Relaxed crystal structures

CsTl2BiBr6 (P21/c), relaxed in r2SCAN+rVV10:
{"group": "P2_1/n", "cell": {"a": 7.573, "b": 9.098, "c": 10.999, "beta": 96.39}, "sites": [["Bi", "2a", 0, 0, 0], ["Cs", "2d", 0, 0, 0.5], ["Tl", "4e", 0.5377, 0.9215, 0.236], ["Br", "4e", 0.1723, 0.1081, 0.2274], ["Br", "4e", 0.1357, 0.2555, 0.8878], ["Br", "4e", 0.6806, 0.1515, 0.0389]]}

CsTlBiBr5 (Ima2), relaxed in r2SCAN+rVV10:
{"group": "Ima2", "cell": {"a": 14.925, "b": 8.587, "c": 8.699}, "sites": [["Cs", "4a", 0, 0, 0], ["Bi", "4b", 0.25, 0.1259, 0.691], ["Tl", "4b", 0.25, 0.848, 0.3336], ["Br", "4b", 0.25, 0.0068, -0.0171], ["Br", "8c", 0.1191, 0.3224, 0.8234], ["Br", "8c", 0.1164, 0.8818, 0.6413]]}

CsTl2BiBr6 (P21), relaxed in r2SCAN+rVV10:
{"group": "P2_1", "cell": {"a": 7.413, "b": 8.764, "c": 11.368, "beta": 91.85}, "sites": [["Bi", "2a", 0.7767, 0, 0.7639], ["Tl", "2a", 0.7172, -0.0108, 0.2371], ["Tl", "2a", 0.2996, 0.8916, 0.9977], ["Cs", "2a", 0.205, 0.0912, 0.4917], ["Br", "2a", 0.9096, 0.0563, 0.9977], ["Br", "2a", 0.679, 0.9863, 0.5174], ["Br", "2a", 0.922, 0.2952, 0.7126], ["Br", "2a", 0.6195, 0.7127, 0.8243], ["Br", "2a", 0.4432, 0.1492, 0.811], ["Br", "2a", 0.0957, 0.8254, 0.7179]]}

CsPbBiBr6 (P21), relaxed in r2SCAN+rVV10:
{"group": "P2_1", "cell": {"a": 6.927, "b": 7.637, "c": 12.38, "beta": 77.38}, "sites": [["Bi", "2a", 0.882, 0, 0.7675], ["Pb", "2a", 0.3137, 0.8757, -0.0305], ["Cs", "2a", 0.3428, -0.0305, 0.4211], ["Br", "2a", 0.8939, 0.0238, 0.0042], ["Br", "2a", 0.8013, 0.9726, 0.5568], ["Br", "2a", 1.0608, 0.3147, 0.7241], ["Br", "2a", 0.6594, 0.6637, 0.8463], ["Br", "2a", 0.5114, 0.1941, 0.8414], ["Br", "2a", 0.2432, 0.8144, 0.7249]]}

CsPbBiBr6 (Pc), relaxed in r2SCAN+rVV10:
{"group": "Pn", "cell": {"a": 7.292, "b": 8.274, "c": 10.574, "beta": 91.85}, "sites": [["Bi", "2a", 0, 0.7663, 0], ["Pb", "2a", 0.5154, 0.6568, 0.2248], ["Cs", "2a", 0.4615, 0.8219, 0.7437], ["Br", "2a", 0.1407, 0.7772, 0.2628], ["Br", "2a", 0.9372, 0.7181, 0.74], ["Br", "2a", 0.1474, 0.0841, 0.9338], ["Br", "2a", 0.7964, 0.4851, 0.0435], ["Br", "2a", 0.651, 0.9206, 0.059], ["Br", "2a", 0.3049, 0.5547, 0.9757]]}

CsBiHg2Br6 (Pc), relaxed in r2SCAN+rVV10:
{"group": "Pn", "cell": {"a": 7.745, "b": 7.767, "c": 11.374, "beta": 89.03}, "sites": [["Bi", "2a", 0, 0.7573, 0], ["Hg", "2a", 0.4884, 0.8862, 0.1653], ["Hg", "2a", 0.6342, 0.696, 0.3196], ["Cs", "2a", 0.5235, 0.7373, 0.7456], ["Br", "2a", 0.0425, 0.7567, 0.2454], ["Br", "2a", 1.0114, 0.7415, 0.7461], ["Br", "2a", 0.3108, -0.004, 0.9897], ["Br", "2a", 0.7399, 0.5243, 0.0112], ["Br", "2a", 0.7918, 1.0428, -0.0002], ["Br", "2a", 0.269, 0.4762, 0.9874]]}

CsBiHg2Cl6 (Pc), relaxed in r2SCAN+rVV10:
{"group": "Pn", "cell": {"a": 7.444, "b": 7.449, "c": 10.813, "beta": 89.24}, "sites": [["Bi", "2a", 0, 0.7565, 0], ["Hg", "2a", 0.4811, 0.8878, 0.167], ["Hg", "2a", 0.6395, 0.687, 0.3228], ["Cs", "2a", 0.5233, 0.7423, 0.7465], ["Cl", "2a", 0.0327, 0.7557, 0.2456], ["Cl", "2a", 0.0158, 0.74, 0.7475], ["Cl", "2a", 0.2973, 0.0098, 0.9988], ["Cl", "2a", 0.7581, 0.5132, 0.0077], ["Cl", "2a", 0.7769, 0.0246, -0.0042], ["Cl", "2a", 0.2771, 0.4884, 0.988]]}

CsPbBiBr6 (P-1), relaxed in r2SCAN+rVV10:
{"group": "P-1", "cell": {"a": 7.182, "b": 8.388, "c": 10.694, "alpha": 88.5, "beta": 88.58, "gamma": 87.66}, "sites": [["Bi", "1a", 0, 0, 0], ["Bi", "1h", 0.5, 0.5, 0.5], ["Pb", "2i", 0.5534, 0.8935, 0.2722], ["Cs", "2i", 0.9817, 0.3951, 0.2429], ["Br", "2i", 0.1465, -0.0114, 0.2487], ["Br", "2i", 0.1937, 0.2813, 0.9393], ["Br", "2i", 0.6612, 0.1616, 0.0834], ["Br", "2i", 0.4274, 0.5554, 0.241], ["Br", "2i", 0.337, 0.8172, 0.5434], ["Br", "2i", 0.8216, 0.6894, 0.4516]]}

CsTl2BiBr6 (P21), relaxed in r2SCAN+rVV10:
{"group": "P2_1", "cell": {"a": 7.56, "b": 8.999, "c": 11.016, "beta": 95.94}, "sites": [["Bi", "2a", 0.7333, 0, 0.7617], ["Cs", "2a", 0.7175, 0.0206, 0.2908], ["Tl", "2a", 0.2725, 0.9193, 0.9925], ["Tl", "2a", 0.1995, 0.0756, 0.521], ["Br", "2a", 0.8908, 0.0852, 0.9971], ["Br", "2a", 0.5476, 0.8642, 0.5459], ["Br", "2a", 0.8852, 0.2639, 0.656], ["Br", "2a", 0.6093, 0.7459, 0.8776], ["Br", "2a", 0.4125, 0.1565, 0.7896], ["Br", "2a", 0.0501, 0.847, 0.7134]]}

CsPbBiBr6 (P21/m), relaxed in r2SCAN+rVV10:
{"group": "P2_1/m", "cell": {"a": 8.045, "b": 7.84, "c": 10.649, "beta": 106.59}, "sites": [["Cs", "2e", 0.2319, 0.25, 0.4783], ["Pb", "2e", 0.8155, 0.25, 0.93], ["Bi", "2e", 0.66, 0.25, 0.2467], ["Br", "2e", 0.4807, 0.25, 0.9802], ["Br", "2e", 0.8187, 0.25, 0.5225], ["Br", "4f", 0.0859, 0.5151, 0.8389], ["Br", "4f", 0.4373, 0.5008, 0.2863]]}

CsPbBiBr6 (P312), relaxed in r2SCAN+rVV10:
{"group": "P312", "cell": {"a": 7.681, "c": 7.4}, "sites": [["Cs", "1a", 0, 0, 0], ["Bi", "1d", "1/3", "2/3", 0.5], ["Pb", "1f", "2/3", "1/3", 0.5], ["Br", "6l", 0.3775, 0.3926, 0.2659]]}
